Relaxed surfaces of YZnPt4 (F-43m)

Miller indices refer to the conventional cell with roughly a = 7.5 Å. A slab's termination, or an adsorbate's site, needn't be the most stable one. Unless it was free, the lattice is the bulk crystal's, which may come from another functional.

A (111) slab (32 Pt, 8 Y and 8 Zn atoms), relaxed in PBEsol with the first 26 atoms held:
48
Lattice="5.2721 0 0 0 9.1316 0 0 0 32.5187" pbc="T T F"
Zn 0 0 11.955
Zn 2.636 4.566 11.955
Pt 2.636 1.522 12.484
Pt 0 6.088 12.484
Y 0 3.044 13.031
Y 2.636 7.61 13.031
Pt 1.311 0.757 14.648
Pt 3.961 0.757 14.648
Pt 2.636 3.052 14.648
Pt 1.325 5.323 14.648
Pt 3.947 5.323 14.648
Pt 0 7.618 14.648
Zn 0 3.044 16.259
Zn 2.636 7.61 16.259
Pt 0 0 16.789
Pt 2.636 4.566 16.789
Y 2.636 1.522 17.336
Y 0 6.088 17.336
Pt 0 1.53 18.953
Pt 1.311 3.801 18.953
Pt 3.961 3.801 18.953
Pt 2.636 6.096 18.953
Pt 1.325 8.366 18.953
Pt 3.947 8.366 18.953
Zn 2.636 1.522 20.564
Zn 0 6.088 20.564
Zn 2.636 1.451 8.003
Pt 0 2.66 8.079
Pt 2.636 7.952 8.113
Y 2.636 4.484 8.912
Y 0 9.017 8.87
Pt 1.322 2.216 10.34
Pt 3.951 2.216 10.34
Pt 0 4.489 10.29
Pt 1.329 6.752 10.287
Pt 3.943 6.752 10.287
Pt 2.636 9.039 10.478
Pt 0 3.031 21.069
Pt 2.636 7.671 21.105
Y 0 9.092 21.471
Y 2.636 4.492 21.701
Pt 1.322 2.052 23.125
Pt 3.95 2.052 23.125
Pt 1.27 6.736 23.128
Pt 4.002 6.736 23.128
Pt 0 4.443 23.203
Pt 2.636 8.968 23.479
Zn 0 9.013 24.29

A (111) slab (16 Pt, 4 Y and 4 Zn atoms), relaxed in PBEsol with the first 12 atoms held:
24
Lattice="5.2721 0 0 -2.6361 4.5658 0 0 0 30.9074" pbc="T T F"
Zn 0 0 11.955
Pt 2.636 1.522 12.484
Y 0 3.044 13.031
Pt 1.311 0.757 14.648
Pt 3.961 0.757 14.648
Pt 2.636 3.052 14.648
Zn 0 3.044 16.259
Pt 0 0 16.789
Y 2.636 1.522 17.336
Pt 0 1.53 18.953
Pt -1.311 3.801 18.953
Pt 1.311 3.801 18.953
Zn 2.636 1.522 8.063
Pt 0 3.044 8.091
Y 0 0 8.854
Pt 2.636 0 10.33
Pt -1.318 2.283 10.33
Pt 1.318 2.283 10.33
Zn 2.636 1.522 20.706
Pt 0 3.044 21.055
Y 0 0 21.671
Pt 2.636 0.021 23.144
Pt 1.337 2.272 23.144
Pt 3.936 2.272 23.144

A (110) slab (20 Pt, 5 Y and 5 Zn atoms), relaxed in PBEsol with the first 12 atoms held:
30
Lattice="5.2721 0 0 0 7.4559 0 0 0 27.1695" pbc="T T F"
Pt 0 2.801 11.611
Pt 2.636 6.529 11.597
Y 0 0 12.922
Zn 2.636 1.864 12.922
Pt 1.311 4.655 12.922
Pt 3.961 4.655 12.922
Pt 0 2.801 14.233
Pt 2.636 6.529 14.247
Pt 1.325 0.927 15.558
Pt 3.947 0.927 15.558
Y 2.636 3.728 15.558
Zn 0 5.592 15.558
Y 0 7.333 7.942
Pt 1.333 4.639 7.991
Pt 3.939 4.639 7.991
Zn 2.636 1.954 8.079
Pt 0 2.592 8.786
Pt 2.636 6.722 8.819
Pt 1.326 0.929 10.373
Pt 3.946 0.929 10.373
Y 2.636 3.756 10.425
Zn 0 5.444 10.401
Pt 0 2.921 16.83
Pt 2.636 6.441 16.814
Y 0 0.083 18.101
Pt 1.329 4.683 18.299
Pt 3.944 4.683 18.299
Zn 2.636 2.284 19.129
Pt 2.636 7.145 19.285
Pt 0 2.565 19.385

A (100) slab (32 Pt, 8 Y and 8 Zn atoms), relaxed in PBEsol with the first 22 atoms held:
48
Lattice="7.4559 0 0 0 7.4559 0 0 0 30.2118" pbc="T T F"
Pt 6.529 0.927 12.315
Pt 4.655 2.801 12.315
Pt 2.801 4.655 12.315
Pt 0.927 6.529 12.315
Y 3.728 0 13.242
Y 0 3.728 13.242
Pt 0.927 0.927 14.169
Pt 2.801 2.801 14.169
Pt 4.655 4.655 14.169
Pt 6.529 6.529 14.169
Zn 5.592 1.864 15.106
Zn 1.864 5.592 15.106
Pt 2.801 0.927 16.043
Pt 0.927 2.801 16.043
Pt 6.529 4.655 16.043
Pt 4.655 6.529 16.043
Y 0 0 16.97
Y 3.728 3.728 16.97
Pt 4.655 0.927 17.897
Pt 6.529 2.801 17.897
Pt 0.927 4.655 17.897
Pt 2.801 6.529 17.897
Zn 5.592 1.864 8.102
Pt 2.949 1.178 8.595
Pt 0.779 2.55 8.595
Pt 6.278 4.507 8.595
Pt 4.906 6.677 8.595
Y 3.659 3.797 9.613
Y 0.069 7.387 9.613
Pt 0.911 4.639 10.358
Pt 2.817 6.545 10.358
Pt 4.647 0.919 10.525
Pt 6.537 2.809 10.525
Zn 1.864 1.864 11.366
Zn 5.592 5.592 11.366
Zn 1.864 1.864 18.846
Zn 5.592 5.592 18.846
Pt 2.809 4.647 19.687
Pt 0.919 6.537 19.687
Pt 6.545 0.911 19.854
Pt 4.639 2.817 19.854
Y 3.797 0.069 20.599
Y 7.387 3.659 20.599
Pt 1.178 0.779 21.617
Pt 2.55 2.949 21.617
Pt 4.507 4.906 21.617
Pt 6.677 6.278 21.617
Zn 1.864 5.592 22.11

A (311) slab (40 Pt, 10 Y and 10 Zn atoms), relaxed in PBEsol with the first 18 atoms held:
60
Lattice="5.2721 0 0 0 17.4857 0 0 0 26.5402" pbc="T T F"
Zn 2.636 5.564 11.305
Zn 0 14.306 11.305
Pt 2.636 0.803 12.146
Pt 0 9.546 12.146
Y 0 4.769 12.991
Y 2.636 13.512 12.991
Pt 2.636 3.175 13.264
Pt 1.325 7.548 13.276
Pt 3.947 7.548 13.276
Pt 0 11.918 13.264
Pt 1.311 16.291 13.276
Pt 3.961 16.291 13.276
Zn 0 1.59 13.553
Zn 2.636 10.332 13.553
Pt 2.636 5.572 14.394
Pt 0 14.315 14.394
Y 2.636 0.795 15.239
Y 0 9.538 15.239
Pt 0 0.049 7.903
Zn 2.636 0.204 8.187
Y 2.636 3.963 8.727
Y 0 12.639 8.727
Pt 0 2.383 8.753
Pt 1.358 7.004 8.838
Pt 3.914 7.004 8.838
Pt 1.291 15.446 8.809
Pt 3.981 15.446 8.809
Zn 0 9.366 8.929
Pt 2.636 10.661 8.857
Pt 2.636 13.39 9.728
Pt 0 4.881 9.753
Y 0 0.061 10.727
Y 2.636 8.734 10.85
Pt 1.317 2.871 11.023
Pt 3.955 2.871 11.023
Pt 1.314 11.536 11.039
Pt 3.958 11.536 11.039
Pt 2.636 15.757 11.037
Pt 0 7.117 11.061
Pt 0 16.87 15.433
Zn 0 6.267 15.462
Pt 2.636 8.112 15.536
Zn 2.636 15.331 15.497
Pt 1.298 3.494 15.555
Pt 3.974 3.494 15.555
Pt 1.344 12.286 15.58
Pt 3.928 12.286 15.58
Pt 0 1.591 16.975
Y 2.636 5.715 17.239
Y 0 14.422 17.228
Pt 2.636 14.049 17.599
Pt 1.377 16.862 17.642
Pt 3.895 16.862 17.642
Zn 2.636 2.292 17.708
Pt 0 4.196 17.749
Pt 1.317 9.033 17.665
Pt 3.955 9.033 17.665
Pt 2.636 11.342 17.671
Zn 0 11.267 17.786
Pt 0 6.767 17.876

A (211) slab (28 Pt, 7 Y and 7 Zn atoms), relaxed in PBEsol with the first 18 atoms held:
42
Lattice="5.2721 0 0 0 12.914 0 0 0 25.1884" pbc="T T F"
Pt 1.311 6.992 10.694
Pt 3.961 6.992 10.694
Pt 2.636 11.297 11.442
Y 0 0 11.451
Pt 0 4.852 11.451
Zn 0 9.686 11.451
Pt 1.325 2.687 12.216
Pt 3.947 2.687 12.216
Pt 2.636 0.547 12.973
Zn 2.636 5.381 12.973
Pt 0 6.992 12.964
Y 2.636 8.609 12.973
Pt 1.311 11.297 13.738
Pt 3.961 11.297 13.738
Zn 0 1.076 14.495
Pt 2.636 2.687 14.486
Y 0 4.305 14.495
Pt 0 9.156 14.495
Pt 1.342 2.92 7.761
Pt 3.93 2.92 7.761
Zn 0 5.277 8.324
Pt 0 0.638 8.406
Zn 2.636 0.652 8.389
Pt 2.636 6.597 8.417
Y 0 8.554 8.662
Pt 1.289 11.382 9.183
Pt 3.983 11.382 9.183
Pt 2.636 9.158 9.848
Pt 0 2.699 9.973
Y 2.636 4.224 10.007
Pt 1.332 6.894 15.26
Pt 3.94 6.894 15.26
Y 2.636 0.171 15.923
Zn 2.636 10.046 15.934
Pt 0 11.344 16.08
Pt 1.295 3.081 16.739
Pt 3.977 3.081 16.739
Pt 2.636 5.315 16.945
Pt 0 0.807 16.993
Y 0 8.858 17.249
Zn 0 5.404 17.259
Pt 2.636 7.952 17.387

A (331) slab (24 Pt, 6 Y and 6 Zn atoms), relaxed in PBEsol with the first 14 atoms held:
36
Lattice="5.2721 0 0 2.6361 11.4903 0 0 0 25.3434" pbc="T T F"
Zn 5.272 6.048 10.851
Pt 5.272 10.892 11.071
Y 2.636 4.233 11.279
Pt 1.325 1.507 11.922
Pt 3.947 1.507 11.922
Pt 2.636 7.26 11.912
Zn 2.636 10.281 12.562
Pt 5.272 3.635 12.782
Y 5.272 8.467 12.99
Pt 2.636 0.003 13.623
Pt 3.961 5.74 13.632
Pt 6.583 5.74 13.632
Zn 2.636 3.024 14.272
Pt 2.636 7.868 14.492
Pt 5.272 2.153 7.831
Zn 2.636 1.908 8.086
Y 5.272 7.128 8.194
Pt 1.335 4.441 8.487
Pt 3.937 4.441 8.487
Pt 5.272 10.804 8.505
Pt 2.636 6.568 9.316
Y 5.272 0.037 9.646
Pt 3.96 8.777 10.121
Pt 6.585 8.777 10.121
Pt 5.272 3.071 10.251
Y 5.272 1.253 14.567
Pt 5.272 4.307 15.361
Pt 3.937 9.975 15.397
Pt 6.608 9.975 15.397
Pt 2.636 0.6 16.21
Y 2.636 5.445 16.245
Zn 5.272 8.087 16.729
Pt 1.308 2.689 16.858
Pt 3.964 2.689 16.858
Pt 2.636 8.186 17.022
Zn 5.272 0.199 17.193

A (210) slab (28 Pt, 7 Y and 7 Zn atoms), relaxed in PBEsol with the first 15 atoms held:
42
Lattice="7.4559 0 0 -3.728 8.336 0 0 0 26.5604" pbc="T T F"
Pt 0.927 3.749 11.394
Pt 2.801 7.912 11.403
Y 0 6.669 11.818
Pt 4.655 1.253 12.242
Pt 2.801 5.425 12.233
Zn -1.864 4.168 12.652
Pt 2.801 2.911 13.071
Pt -2.801 7.083 13.062
Y 0 1.667 13.485
Pt 2.801 0.424 13.9
Pt 0.927 4.587 13.909
Zn 1.864 7.502 14.319
Pt 4.655 2.082 14.729
Pt -0.927 6.245 14.738
Y 3.728 5.002 15.152
Pt 3.138 1.485 8.021
Zn 5.422 2.782 8.073
Pt 4.147 5.205 8.304
Y 3.647 8.172 8.755
Zn 1.64 5.376 8.892
Pt -1.072 7.278 8.93
Pt 1.083 2.647 8.959
Pt -0.77 4.646 9.485
Pt 4.669 0.355 9.693
Y 3.65 3.314 10.309
Pt 6.462 2.169 10.52
Pt -2.701 6.132 10.656
Zn 1.856 0.761 10.954
Pt -0.934 3.739 15.488
Pt -2.908 7.941 15.537
Zn 1.784 2.496 15.766
Pt 0.959 5.361 16.338
Pt 6.529 1.311 16.539
Y -0.065 8.331 16.719
Pt 2.643 7.134 17.182
Pt 4.661 3.197 17.297
Pt 1.071 0.028 18.091
Pt 2.423 2.169 18.183
Y -0.073 3.445 18.237
Pt 2.775 4.757 18.167
Zn -2.268 5.812 18.188
Pt 0.258 6.224 18.666
